Relaxed structures from a DFT study of these cases:
- (dimethylamino)trimethylsilane adsorbed on hydroxylated wurtzite ZnO(0001), with 5.6 bridging OH per nm²
- the reaction SiMe3(NMe2) → SiMe3* + NMe2* (SiMe3(NMe2) = (dimethylamino)trimethylsilane) on hydroxylated wurtzite ZnO(0001), with 5.6 bridging OH per nm²
- the reaction O-H* + SiMe3(NMe2) → O-SiMe3* + HNMe2 (SiMe3(NMe2) = (dimethylamino)trimethylsilane) on hydroxylated wurtzite ZnO(0001), with 5.6 bridging OH per nm²

They can include metastable forms and reference structures, such as a clean host or a free molecule. Learned potentials proposed many of the starting structures, and made any amorphous part.

A slab (H12O54Zn48), relaxed in r2SCAN+rVV10 with the first 54 atoms held:
114
Lattice="11.174 0 0 -5.587 9.677 0 0 0 32.5" pbc="T T F"
H 0.863 1.576 6
H 6.45 1.576 6
H 0.863 4.802 6
H 6.45 4.802 6
H 0.863 8.027 6
H 6.45 8.027 6
O 0.86 1.577 6.964
O 6.447 1.577 6.964
O 3.672 3.197 6.997
O 9.259 3.197 6.997
O 0.86 4.803 6.964
O 6.447 4.803 6.964
O -1.915 6.423 6.997
O 3.672 6.423 6.997
O 0.86 8.028 6.964
O 6.447 8.029 6.964
O -1.915 9.648 6.997
O 3.672 9.648 6.997
Zn 4.475 1.585 7.592
Zn 10.062 1.585 7.592
Zn 1.898 3.19 7.626
Zn 7.486 3.19 7.626
Zn -1.112 4.81 7.592
Zn 4.475 4.81 7.592
Zn -3.688 6.416 7.626
Zn 1.898 6.416 7.626
Zn -1.112 8.036 7.592
Zn 4.475 8.036 7.592
Zn -3.688 9.642 7.626
Zn 1.898 9.642 7.626
O 4.606 1.587 9.586
O 10.193 1.587 9.586
O 1.752 3.179 9.559
O 7.339 3.179 9.559
O -0.981 4.812 9.586
O 4.606 4.812 9.586
O 1.752 6.405 9.559
O 7.339 6.405 9.559
O -0.981 8.038 9.586
O 4.606 8.038 9.586
O -3.836 9.63 9.559
O 1.752 9.63 9.559
Zn 3.638 3.2 10.166
Zn 9.225 3.2 10.166
Zn -1.949 6.425 10.166
Zn 3.638 6.425 10.166
Zn -1.949 9.651 10.166
Zn 3.638 9.651 10.166
Zn 0.864 1.565 10.272
Zn 6.451 1.565 10.272
Zn 0.864 4.791 10.272
Zn 6.451 4.79 10.272
Zn 0.864 8.016 10.272
Zn 6.451 8.016 10.272
O -1.938 6.392 12.115
O 3.649 6.446 12.114
O 9.185 0.004 12.152
O 6.407 1.575 12.184
O 3.618 3.241 12.15
O 9.185 3.157 12.152
O 0.901 4.815 12.216
O 6.442 4.8 12.197
O 0.854 8.025 12.197
O 6.488 8.012 12.217
O -1.969 9.596 12.151
O 0.852 1.575 12.348
Zn 4.527 1.58 12.707
Zn -1.016 4.781 12.711
Zn 4.571 8.057 12.711
Zn 4.579 4.862 12.828
Zn -1.009 7.974 12.831
Zn 10.084 1.58 12.865
Zn 1.823 3.241 12.905
Zn 7.32 3.177 12.871
Zn 7.421 6.364 12.868
Zn 1.835 6.462 12.868
Zn -3.764 9.585 12.904
Zn 1.732 9.648 12.869
O 4.372 1.58 14.629
O -0.929 4.641 14.63
O 4.658 8.194 14.63
O 7.232 0.039 14.793
O 7.234 3.112 14.796
O 4.571 4.955 14.761
O 7.498 6.338 14.795
O 1.914 6.491 14.795
O -1.017 7.879 14.765
O 10.088 1.578 14.977
O 1.806 3.245 14.995
O -3.78 9.585 14.995
Zn 0.839 1.576 15.074
Zn 3.784 3.292 15.34
Zn 0.849 4.978 15.338
Zn 6.435 7.853 15.337
Zn -1.802 9.545 15.34
Zn 9.074 3.269 15.356
Zn 3.485 9.566 15.356
Zn 6.176 1.576 15.519
Zn -1.821 6.205 15.525
Zn 3.768 6.628 15.523
Zn 6.43 4.8 15.723
Zn 0.845 8.03 15.721
O 5.303 3.179 16.73
O 8.412 4.645 16.742
O -0.016 6.253 16.727
O 5.568 6.581 16.727
O 2.823 8.191 16.742
O -0.282 9.663 16.73
H 5.17 0.072 17.677
H 5.169 3.107 17.679
H -2.624 4.569 17.69
H -0.024 6.102 17.675
H 5.551 6.739 17.674
H 2.952 8.27 17.69
